Relaxed structures: R-3m Bi2Te2Se(0001) on F-43m InP(111)A

4 cells of Bi2Te2Se(0001) on 4 of InP(111)A, with [11-20] along [10-1]; the film is strained by −3.4% and −3.4% in the plane and +4.7% along its normal. The learned potential PET-MAD placed the film on the substrate, for up to three pairs of terminations. DFT then relaxed up to 6 Å on each side of the interface, with the rest of the substrate held and the rest of the film rigid, and the same atoms of each slab alone.

The interface (24 Bi, 28 In, 28 P, 12 Se and 24 Te atoms), relaxed in r2SCAN+rVV10:
116
Lattice="8.3241 0 0 4.162 7.2089 0 0 0 67.2" pbc="T T F"
In 2.091 1.188 6.55
P 10.403 6.006 7.629
P 4.054 2.339 7.845
P 8.445 2.329 7.837
P 6.247 6.134 7.849
In 6.249 3.601 8.361
In 10.407 3.769 8.772
In 8.472 7.128 8.776
In 12.339 7.119 8.772
P 6.243 3.603 11.056
P 2.084 3.61 11.302
P 4.159 7.205 11.3
P 8.328 7.207 11.302
In 2.081 1.202 12.07
In 6.243 1.202 12.07
In 4.162 4.806 12.07
In 8.324 4.806 12.07
P 2.081 1.202 14.618
P 6.243 1.202 14.618
P 4.162 4.806 14.618
P 8.324 4.806 14.618
In 4.162 2.403 15.468
In 8.324 2.403 15.468
In 6.243 6.007 15.468
In 10.405 6.007 15.468
P 4.162 2.403 18.017
P 8.324 2.403 18.017
P 6.243 6.007 18.017
P 10.405 6.007 18.017
In 0 0 18.866
In 4.162 0 18.866
In 2.081 3.604 18.866
In 6.243 3.604 18.866
P 0 0 21.415
P 4.162 0 21.415
P 2.081 3.604 21.415
P 6.243 3.604 21.415
In 2.081 1.202 22.264
In 6.243 1.202 22.264
In 4.162 4.806 22.264
In 8.324 4.806 22.264
P 2.075 1.199 24.803
P 6.251 1.204 24.802
P 4.167 4.814 24.802
P 8.333 4.812 24.834
In 4.16 2.403 25.614
In 8.324 2.387 25.703
In 6.228 6.017 25.703
In 10.432 6.024 25.707
P 4.153 2.4 28.203
P 8.316 2.116 28.275
P 5.989 6.147 28.275
P 10.692 6.175 28.279
In 6.382 3.687 28.444
In 10.253 3.705 28.442
In 8.333 7.03 28.441
Te 4.178 7.204 31.518
Te 2.089 3.6 31.643
Te 6.258 3.599 31.644
Te 8.336 7.197 31.644
Bi 2.058 1.174 33.422
Bi 6.305 1.172 33.42
Bi 4.18 4.853 33.419
Bi 8.342 4.801 33.473
Se 8.341 2.398 35.34
Se 6.259 6.004 35.34
Se 10.423 6.005 35.337
Se 4.181 2.401 35.355
Bi 2.102 3.602 37.255
Bi 6.264 3.602 37.255
Bi 4.183 7.207 37.255
Bi 8.345 7.207 37.255
Te 2.101 1.2 39.083
Te 6.263 1.2 39.083
Te 4.182 4.804 39.083
Te 8.344 4.804 39.083
Te 4.181 2.401 42.389
Te 8.343 2.401 42.389
Te 6.262 6.006 42.389
Te 10.424 6.006 42.389
Bi 2.101 3.602 44.216
Bi 6.263 3.602 44.216
Bi 4.182 7.207 44.216
Bi 8.344 7.207 44.216
Se 2.1 1.2 46.137
Se 6.262 1.2 46.137
Se 4.181 4.805 46.137
Se 8.343 4.805 46.137
Bi 4.183 2.401 48.054
Bi 8.345 2.401 48.054
Bi 6.264 6.005 48.054
Bi 10.426 6.005 48.054
Te 2.101 3.603 49.882
Te 6.263 3.603 49.882
Te 4.182 7.207 49.882
Te 8.344 7.207 49.882
Te 2.1 1.2 53.187
Te 6.262 1.2 53.187
Te 4.181 4.804 53.187
Te 8.343 4.804 53.187
Bi 4.182 2.401 55.015
Bi 8.344 2.401 55.015
Bi 6.263 6.005 55.015
Bi 10.425 6.005 55.015
Se 2.104 3.601 56.926
Se 6.266 3.601 56.926
Se 4.185 7.205 56.926
Se 8.347 7.205 56.926
Bi 2.108 1.195 58.843
Bi 6.27 1.195 58.843
Bi 4.189 4.799 58.843
Bi 8.351 4.799 58.843
Te 4.19 2.397 60.667
Te 8.352 2.397 60.667
Te 6.271 6.002 60.667
Te 10.433 6.002 60.667

The strained slab of R-3m Bi2Te2Se(0001) alone (24 Bi, 12 Se and 24 Te atoms), relaxed in r2SCAN+rVV10:
60
Lattice="8.3241 0 0 4.162 7.2089 0 0 0 43.2" pbc="T T F"
Te 2.1 3.6 7.07
Te 6.262 3.6 7.07
Te 4.181 7.205 7.07
Te 8.343 7.205 7.07
Bi 2.098 1.198 8.895
Bi 6.26 1.198 8.895
Bi 4.179 4.803 8.895
Bi 8.341 4.803 8.895
Se 4.176 2.397 10.81
Se 8.338 2.397 10.81
Se 6.257 6.002 10.81
Se 10.419 6.002 10.81
Bi 2.09 3.595 12.719
Bi 6.252 3.595 12.719
Bi 4.171 7.199 12.719
Bi 8.333 7.199 12.719
Te 2.089 1.193 14.546
Te 6.251 1.193 14.546
Te 4.17 4.797 14.546
Te 8.332 4.797 14.546
Te 4.169 2.394 17.852
Te 8.331 2.394 17.852
Te 6.25 5.999 17.852
Te 10.412 5.999 17.852
Bi 2.089 3.595 19.68
Bi 6.251 3.595 19.68
Bi 4.17 7.199 19.68
Bi 8.332 7.199 19.68
Se 2.088 1.193 21.6
Se 6.25 1.193 21.6
Se 4.169 4.797 21.6
Se 8.331 4.797 21.6
Bi 4.171 2.393 23.517
Bi 8.333 2.393 23.517
Bi 6.252 5.998 23.517
Bi 10.414 5.998 23.517
Te 2.089 3.596 25.345
Te 6.251 3.596 25.345
Te 4.17 7.2 25.345
Te 8.332 7.2 25.345
Te 2.088 1.193 28.651
Te 6.25 1.193 28.651
Te 4.169 4.797 28.651
Te 8.331 4.797 28.651
Bi 4.17 2.393 30.478
Bi 8.332 2.393 30.478
Bi 6.251 5.998 30.478
Bi 10.413 5.998 30.478
Se 2.092 3.594 32.389
Se 6.254 3.594 32.389
Se 4.173 7.198 32.389
Se 8.335 7.198 32.389
Bi 2.095 1.188 34.306
Bi 6.258 1.188 34.306
Bi 4.176 4.792 34.306
Bi 8.338 4.792 34.306
Te 4.178 2.39 36.13
Te 8.34 2.39 36.13
Te 6.259 5.994 36.13
Te 10.421 5.994 36.13

The interface (24 Bi, 28 In, 28 P, 12 Se and 24 Te atoms), relaxed in r2SCAN+rVV10:
116
Lattice="8.3241 0 0 4.162 7.2089 0 0 0 67.2" pbc="T T F"
P 4.209 2.432 6.859
P 8.28 2.431 6.856
P 6.242 5.951 6.855
In 3.786 0.215 7.949
In 6.245 3.604 7.931
In 0.385 0.223 7.956
In 2.081 3.165 7.955
P 6.245 3.603 10.493
P 10.407 3.626 10.466
P 8.344 7.197 10.465
P 12.468 7.197 10.466
In 2.082 1.201 11.332
In 6.243 1.217 11.316
In 4.178 4.798 11.316
In 8.311 4.798 11.316
P 2.081 1.202 13.872
P 6.243 1.202 13.872
P 4.162 4.806 13.872
P 8.324 4.806 13.872
In 4.162 2.403 14.722
In 8.324 2.403 14.722
In 6.243 6.007 14.722
In 10.405 6.007 14.722
P 4.162 2.403 17.27
P 8.324 2.403 17.27
P 6.243 6.007 17.27
P 10.405 6.007 17.27
In 0 0 18.12
In 4.162 0 18.12
In 2.081 3.604 18.12
In 6.243 3.604 18.12
P 0 0 20.669
P 4.162 0 20.669
P 2.081 3.604 20.669
P 6.243 3.604 20.669
In 2.081 1.202 21.518
In 6.243 1.202 21.518
In 4.162 4.806 21.518
In 8.324 4.806 21.518
P 2.081 1.202 24.067
P 6.243 1.202 24.067
P 4.162 4.806 24.067
P 8.324 4.806 24.067
In 4.148 2.409 24.832
In 8.335 2.4 24.932
In 10.411 5.997 24.938
In 6.242 6.006 24.985
P 4.06 2.473 27.335
P 8.502 2.391 27.484
P 10.492 5.865 27.493
P 6.317 5.972 27.631
In 4.336 0.065 28.066
In 6.293 3.435 28.067
In 4.168 7.201 28.32
In 2.157 3.556 28.86
Te 5.622 1.571 30.335
P 7.654 0.371 30.915
Te 8.616 4.604 31.135
Te 2.482 0.985 31.422
Te 4.533 4.545 31.443
Bi 8.586 2.109 32.921
Bi 10.741 5.932 32.883
Bi 4.466 2.195 33.326
Bi 6.63 5.763 33.27
Se 2.388 3.411 34.849
Se 4.401 7.065 35.024
Se 6.542 3.438 35.154
Se 8.582 7.018 35.202
Bi 2.353 1.021 36.993
Bi 6.515 1.021 36.993
Bi 4.434 4.625 36.993
Bi 8.596 4.625 36.993
Te 4.433 2.223 38.821
Te 8.595 2.223 38.821
Te 6.514 5.828 38.821
Te 10.676 5.828 38.821
Te 2.351 3.425 42.126
Te 6.513 3.425 42.126
Te 4.432 7.029 42.126
Te 8.594 7.029 42.126
Bi 2.352 1.021 43.954
Bi 6.514 1.021 43.954
Bi 4.433 4.626 43.954
Bi 8.595 4.626 43.954
Se 4.432 2.224 45.874
Se 8.594 2.224 45.874
Se 6.513 5.828 45.874
Se 10.675 5.828 45.874
Bi 2.353 3.424 47.792
Bi 6.515 3.424 47.792
Bi 4.434 7.028 47.792
Bi 8.596 7.028 47.792
Te 2.352 1.022 49.62
Te 6.514 1.022 49.62
Te 4.433 4.626 49.62
Te 8.595 4.626 49.62
Te 4.432 2.223 52.925
Te 8.594 2.223 52.925
Te 6.513 5.828 52.925
Te 10.675 5.828 52.925
Bi 2.352 3.424 54.753
Bi 6.514 3.424 54.753
Bi 4.433 7.029 54.753
Bi 8.595 7.029 54.753
Se 2.355 1.02 56.663
Se 6.517 1.02 56.663
Se 4.436 4.624 56.663
Se 8.598 4.624 56.663
Bi 4.439 2.218 58.58
Bi 8.601 2.218 58.58
Bi 6.52 5.822 58.58
Bi 10.682 5.822 58.58
Te 2.36 3.421 60.405
Te 6.522 3.421 60.405
Te 4.441 7.025 60.405
Te 8.603 7.025 60.405
